Relaxed structures from a DFT study of these cases:
- Ru on Al's site in NiAl (Pm-3m)
- Ru on Ni's site in NiAl (Pm-3m)

They can include metastable forms and reference structures, such as a clean host or a free molecule. Learned potentials proposed many of the starting structures, and made any amorphous part.

A periodic cell (Al108Ni107Ru), relaxed in r2SCAN:
216
Lattice="8.5921 8.5921 8.5921 -8.5921 8.5921 -8.5921 -8.5921 -8.5921 8.5921" pbc="T T T"
Al -7.14 7.14 -7.14
Ni -8.592 5.713 -5.713
Ni -5.724 5.724 -5.724
Ni -5.713 8.592 -5.713
Al -10.026 4.291 -4.291
Al -7.158 4.291 -4.291
Al -4.296 4.296 -4.296
Al -7.157 7.157 -4.294
Al -4.291 7.158 -4.291
Al -4.291 10.026 -4.291
Ni -11.455 2.863 -2.863
Ni -8.592 2.861 -2.861
Ni -5.729 2.863 -2.863
Ni -2.868 2.868 -2.868
Ni -8.592 5.726 -2.862
Ni -5.729 5.729 -2.863
Ni -2.863 5.729 -2.863
Ni -5.726 8.592 -2.862
Ni -2.861 8.592 -2.861
Ni -2.863 11.455 -2.863
Al -1.452 1.452 -1.452
Al -12.886 1.435 -1.435
Al -10.026 1.429 -1.429
Al -7.158 1.429 -1.429
Al -4.298 1.435 -1.435
Al -10.023 4.296 -1.431
Al -7.161 4.296 -1.431
Al -4.301 4.301 -1.434
Al -1.435 4.298 -1.435
Al -7.163 7.163 -1.434
Al -4.296 7.161 -1.431
Al -1.429 7.158 -1.429
Al -4.296 10.023 -1.431
Al -1.429 10.026 -1.429
Al -1.435 12.886 -1.435
Ni -14.319 0 0
Ni -11.483 0 0
Ni -8.592 0 0
Ni -5.702 0 0
Ni -2.866 0 0
Ru 0 0 0
Ni -11.454 2.866 0
Ni -8.592 2.86 0
Ni -5.73 2.866 0
Ni -2.879 2.879 0
Ni 0 2.866 0
Ni -8.592 5.732 0
Ni -5.731 5.731 0
Ni -2.866 5.73 0
Ni 0 5.702 0
Ni -5.732 8.592 0
Ni -2.86 8.592 0
Ni 0 8.592 0
Ni -2.866 11.454 0
Ni 0 11.483 0
Ni 0 14.319 0
Al -12.886 -1.435 1.435
Al -10.026 -1.429 1.429
Al -7.158 -1.429 1.429
Al -4.298 -1.435 1.435
Al -12.886 1.435 1.435
Al -10.026 1.429 1.429
Al -7.158 1.429 1.429
Al -4.298 1.435 1.435
Al -10.023 4.296 1.431
Al -7.161 4.296 1.431
Al -4.301 4.301 1.434
Al -1.435 4.298 1.435
Al 1.435 4.298 1.435
Al -7.163 7.163 1.434
Al -4.296 7.161 1.431
Al -1.429 7.158 1.429
Al 1.429 7.158 1.429
Al -4.296 10.023 1.431
Al -1.429 10.026 1.429
Al 1.429 10.026 1.429
Al -1.435 12.886 1.435
Al 1.435 12.886 1.435
Al -1.452 -1.452 1.452
Al -1.452 1.452 1.452
Al 1.452 1.452 1.452
Ni -11.455 -2.863 2.863
Ni -8.592 -2.861 2.861
Ni -5.729 -2.863 2.863
Ni -2.868 -2.868 2.868
Ni -11.454 0 2.866
Ni -8.592 0 2.86
Ni -5.73 0 2.866
Ni -2.879 0 2.879
Ni 0 0 2.866
Ni -11.455 2.863 2.863
Ni -8.592 2.861 2.861
Ni -5.729 2.863 2.863
Ni -2.868 2.868 2.868
Ni 0 2.879 2.879
Ni 2.868 2.868 2.868
Ni -8.592 5.726 2.862
Ni -5.729 5.729 2.863
Ni -2.863 5.729 2.863
Ni 0 5.73 2.866
Ni 2.863 5.729 2.863
Ni -5.726 8.592 2.862
Ni -2.861 8.592 2.861
Ni 0 8.592 2.86
Ni 2.861 8.592 2.861
Ni -2.863 11.455 2.863
Ni 0 11.454 2.866
Ni 2.863 11.455 2.863
Al -10.026 -4.291 4.291
Al -7.158 -4.291 4.291
Al -4.296 -4.296 4.296
Al -10.023 -1.431 4.296
Al -7.161 -1.431 4.296
Al -4.301 -1.434 4.301
Al -1.435 -1.435 4.298
Al -10.023 1.431 4.296
Al -7.161 1.431 4.296
Al -4.301 1.434 4.301
Al -1.435 1.435 4.298
Al 1.435 1.435 4.298
Al -10.026 4.291 4.291
Al -7.158 4.291 4.291
Al -4.296 4.296 4.296
Al -1.434 4.301 4.301
Al 1.434 4.301 4.301
Al 4.296 4.296 4.296
Al -7.157 7.157 4.294
Al -4.291 7.158 4.291
Al -1.431 7.161 4.296
Al 1.431 7.161 4.296
Al 4.291 7.158 4.291
Al -4.291 10.026 4.291
Al -1.431 10.023 4.296
Al 1.431 10.023 4.296
Al 4.291 10.026 4.291
Ni -8.592 -5.713 5.713
Ni -5.724 -5.724 5.724
Ni -8.592 -2.862 5.726
Ni -5.729 -2.863 5.729
Ni -2.863 -2.863 5.729
Ni -8.592 0 5.732
Ni -5.731 0 5.731
Ni -2.866 0 5.73
Ni 0 0 5.702
Ni -8.592 2.862 5.726
Ni -5.729 2.863 5.729
Ni -2.863 2.863 5.729
Ni 0 2.866 5.73
Ni 2.863 2.863 5.729
Ni -8.592 5.713 5.713
Ni -5.724 5.724 5.724
Ni -2.863 5.729 5.729
Ni 0 5.731 5.731
Ni 2.863 5.729 5.729
Ni 5.724 5.724 5.724
Ni -5.713 8.592 5.713
Ni -2.862 8.592 5.726
Ni 0 8.592 5.732
Ni 2.862 8.592 5.726
Ni 5.713 8.592 5.713
Al -7.14 -7.14 7.14
Al -7.14 7.14 7.14
Al 7.14 7.14 7.14
Al -7.157 -4.294 7.157
Al -4.291 -4.291 7.158
Al -7.163 -1.434 7.163
Al -4.296 -1.431 7.161
Al -1.429 -1.429 7.158
Al -7.163 1.434 7.163
Al -4.296 1.431 7.161
Al -1.429 1.429 7.158
Al 1.429 1.429 7.158
Al -7.157 4.294 7.157
Al -4.291 4.291 7.158
Al -1.431 4.296 7.161
Al 1.431 4.296 7.161
Al 4.291 4.291 7.158
Al -4.294 7.157 7.157
Al -1.434 7.163 7.163
Al 1.434 7.163 7.163
Al 4.294 7.157 7.157
Ni -5.713 -5.713 8.592
Ni -5.726 -2.862 8.592
Ni -2.861 -2.861 8.592
Ni -5.732 0 8.592
Ni -2.86 0 8.592
Ni 0 0 8.592
Ni -5.726 2.862 8.592
Ni -2.861 2.861 8.592
Ni 0 2.86 8.592
Ni 2.861 2.861 8.592
Ni -5.713 5.713 8.592
Ni -2.862 5.726 8.592
Ni 0 5.732 8.592
Ni 2.862 5.726 8.592
Ni 5.713 5.713 8.592
Al -4.291 -4.291 10.026
Al -4.296 -1.431 10.023
Al -1.429 -1.429 10.026
Al -4.296 1.431 10.023
Al -1.429 1.429 10.026
Al 1.429 1.429 10.026
Al -4.291 4.291 10.026
Al -1.431 4.296 10.023
Al 1.431 4.296 10.023
Al 4.291 4.291 10.026
Ni -2.863 -2.863 11.455
Ni -2.866 0 11.454
Ni 0 0 11.483
Ni -2.863 2.863 11.455
Ni 0 2.866 11.454
Ni 2.863 2.863 11.455
Al -1.435 -1.435 12.886
Al -1.435 1.435 12.886
Al 1.435 1.435 12.886
Ni 0 0 14.319

A periodic cell (Al107Ni108Ru), relaxed in r2SCAN:
216
Lattice="8.5921 8.5921 8.5921 -8.5921 8.5921 -8.5921 -8.5921 -8.5921 8.5921" pbc="T T T"
Al -7.16 7.234 -7.16
Ni -5.684 8.548 -5.684
Al -7.16 4.296 -4.296
Al -7.16 7.149 -4.285
Al -4.287 7.151 -4.287
Al -4.285 10.024 -4.285
Ni -8.592 2.864 -2.864
Ni -5.728 2.864 -2.864
Ni -8.594 5.72 -2.856
Ni -5.726 5.72 -2.856
Ni -2.864 5.728 -2.864
Ni -5.734 8.598 -2.867
Ni -2.856 8.59 -2.856
Ni -2.856 11.458 -2.856
Al -10.024 1.432 -1.432
Al -7.16 1.432 -1.432
Al -4.296 1.432 -1.432
Al -10.026 4.292 -1.428
Al -7.16 4.291 -1.427
Al -4.294 4.292 -1.428
Al -1.441 4.305 -1.441
Al -7.16 7.16 -1.432
Al -4.3 7.164 -1.434
Al -1.428 7.158 -1.428
Al -4.296 10.024 -1.432
Al -1.427 10.024 -1.427
Al -1.428 12.89 -1.428
Ni -11.459 0.006 0.006
Ni -8.597 0.003 0.003
Ni -5.723 0.003 0.003
Ni -2.861 0.006 0.006
Ni -11.459 2.858 0.006
Ni -8.597 2.861 0.003
Ni -5.723 2.861 0.003
Ni -2.861 2.858 0.006
Ni -0.044 2.908 -0.044
Ni -8.592 5.728 0
Ni -5.728 5.728 0
Ni -2.872 5.737 -0.002
Ni 0.006 5.725 0.006
Ni -5.731 8.595 -0.005
Ni -2.864 8.592 0
Ni 0.003 8.588 0.003
Ni -2.864 11.456 0
Ni 0.003 11.461 0.003
Ni 0.006 14.323 0.006
Al -10.024 -1.432 1.432
Al -7.16 -1.432 1.432
Al -4.296 -1.432 1.432
Al -12.962 1.432 1.432
Al -10.033 1.432 1.432
Al -7.16 1.432 1.432
Al -4.287 1.432 1.432
Al -1.358 1.432 1.432
Ru 1.432 1.432 1.432
Al 1.432 4.222 1.432
Al -10.024 4.296 1.432
Al -7.16 4.296 1.432
Al -4.296 4.296 1.432
Al -1.443 4.308 1.432
Al -7.16 7.16 1.432
Al -4.301 7.165 1.432
Al -1.432 7.16 1.432
Al 1.432 7.151 1.432
Al -4.296 10.024 1.432
Al -1.432 10.024 1.432
Al 1.432 10.024 1.432
Al -1.432 12.888 1.432
Al 1.432 12.897 1.432
Ni -8.592 -2.864 2.864
Ni -5.728 -2.864 2.864
Ni -11.459 0.006 2.858
Ni -8.597 0.003 2.861
Ni -5.723 0.003 2.861
Ni -2.861 0.006 2.858
Ni -0.044 -0.044 2.908
Ni -11.459 2.858 2.858
Ni -8.597 2.861 2.861
Ni -5.723 2.861 2.861
Ni -2.861 2.858 2.858
Ni -0.044 2.908 2.908
Ni 2.908 2.908 2.908
Ni -8.592 5.728 2.864
Ni -5.728 5.728 2.864
Ni -2.872 5.737 2.866
Ni 0.006 5.725 2.858
Ni 2.858 5.725 2.858
Ni -5.731 8.595 2.869
Ni -2.864 8.592 2.864
Ni 0.003 8.588 2.861
Ni 2.861 8.588 2.861
Ni -2.864 11.456 2.864
Ni 0.003 11.461 2.861
Ni 2.861 11.461 2.861
Ni 0.006 14.323 2.858
Ni 2.858 14.323 2.858
Al 1.432 1.432 4.222
Al -7.16 -4.296 4.296
Al -10.026 -1.428 4.292
Al -7.16 -1.427 4.291
Al -4.294 -1.428 4.292
Al -1.441 -1.441 4.305
Al -10.024 1.432 4.296
Al -7.16 1.432 4.296
Al -4.296 1.432 4.296
Al -1.443 1.432 4.308
Al -10.026 4.292 4.292
Al -7.16 4.291 4.291
Al -4.294 4.292 4.292
Al -1.441 4.305 4.305
Al 1.432 4.308 4.308
Al 4.305 4.305 4.305
Al -7.16 7.16 4.296
Al -4.3 7.164 4.298
Al -1.428 7.158 4.292
Al 1.432 7.16 4.296
Al 4.292 7.158 4.292
Al -4.296 10.024 4.296
Al -1.427 10.024 4.291
Al 1.432 10.024 4.296
Al 4.291 10.024 4.291
Al -1.428 12.89 4.292
Al 4.292 12.89 4.292
Ni -8.594 -2.856 5.72
Ni -5.726 -2.856 5.72
Ni -2.864 -2.864 5.728
Ni -8.592 0 5.728
Ni -5.728 0 5.728
Ni -2.872 -0.002 5.737
Ni 0.006 0.006 5.725
Ni -8.592 2.864 5.728
Ni -5.728 2.864 5.728
Ni -2.872 2.866 5.737
Ni 0.006 2.858 5.725
Ni 2.858 2.858 5.725
Ni -8.594 5.72 5.72
Ni -5.726 5.72 5.72
Ni -2.864 5.728 5.728
Ni -0.002 5.737 5.737
Ni 2.866 5.737 5.737
Ni 5.728 5.728 5.728
Ni -5.734 8.598 5.731
Ni -2.856 8.59 5.72
Ni 0 8.592 5.728
Ni 2.864 8.592 5.728
Ni 5.72 8.59 5.72
Ni -2.856 11.458 5.72
Ni 5.72 11.458 5.72
Al -7.16 -4.285 7.149
Al -7.16 7.149 7.149
Al -4.285 10.024 7.149
Al 7.149 10.024 7.149
Al -7.16 -7.16 7.234
Al -4.287 -4.287 7.151
Al -7.16 -1.432 7.16
Al -4.3 -1.434 7.164
Al -1.428 -1.428 7.158
Al -7.16 1.432 7.16
Al -4.301 1.432 7.165
Al -1.432 1.432 7.16
Al 1.432 1.432 7.151
Al -7.16 4.296 7.16
Al -4.3 4.298 7.164
Al -1.428 4.292 7.158
Al 1.432 4.296 7.16
Al 4.292 4.292 7.158
Al -4.287 7.151 7.151
Al -1.434 7.164 7.164
Al 1.432 7.165 7.165
Al 4.298 7.164 7.164
Al 7.151 7.151 7.151
Ni -5.684 -5.684 8.548
Ni -5.684 8.548 8.548
Ni 8.548 8.548 8.548
Ni -5.734 -2.867 8.598
Ni -2.856 -2.856 8.59
Ni -5.731 -0.005 8.595
Ni -2.864 0 8.592
Ni 0.003 0.003 8.588
Ni -5.731 2.869 8.595
Ni -2.864 2.864 8.592
Ni 0.003 2.861 8.588
Ni 2.861 2.861 8.588
Ni -5.734 5.731 8.598
Ni -2.856 5.72 8.59
Ni 0 5.728 8.592
Ni 2.864 5.728 8.592
Ni 5.72 5.72 8.59
Al -4.285 -4.285 10.024
Al -4.296 -1.432 10.024
Al -1.427 -1.427 10.024
Al -4.296 1.432 10.024
Al -1.432 1.432 10.024
Al 1.432 1.432 10.024
Al -4.296 4.296 10.024
Al -1.427 4.291 10.024
Al 1.432 4.296 10.024
Al 4.291 4.291 10.024
Al -4.285 7.149 10.024
Al 7.149 7.149 10.024
Ni -2.856 -2.856 11.458
Ni -2.864 0 11.456
Ni 0.003 0.003 11.461
Ni -2.864 2.864 11.456
Ni 0.003 2.861 11.461
Ni 2.861 2.861 11.461
Ni -2.856 5.72 11.458
Ni 5.72 5.72 11.458
Al -1.428 -1.428 12.89
Al -1.432 1.432 12.888
Al 1.432 1.432 12.897
Al -1.428 4.292 12.89
Al 4.292 4.292 12.89
Ni 0.006 0.006 14.323
Ni 0.006 2.858 14.323
Ni 2.858 2.858 14.323
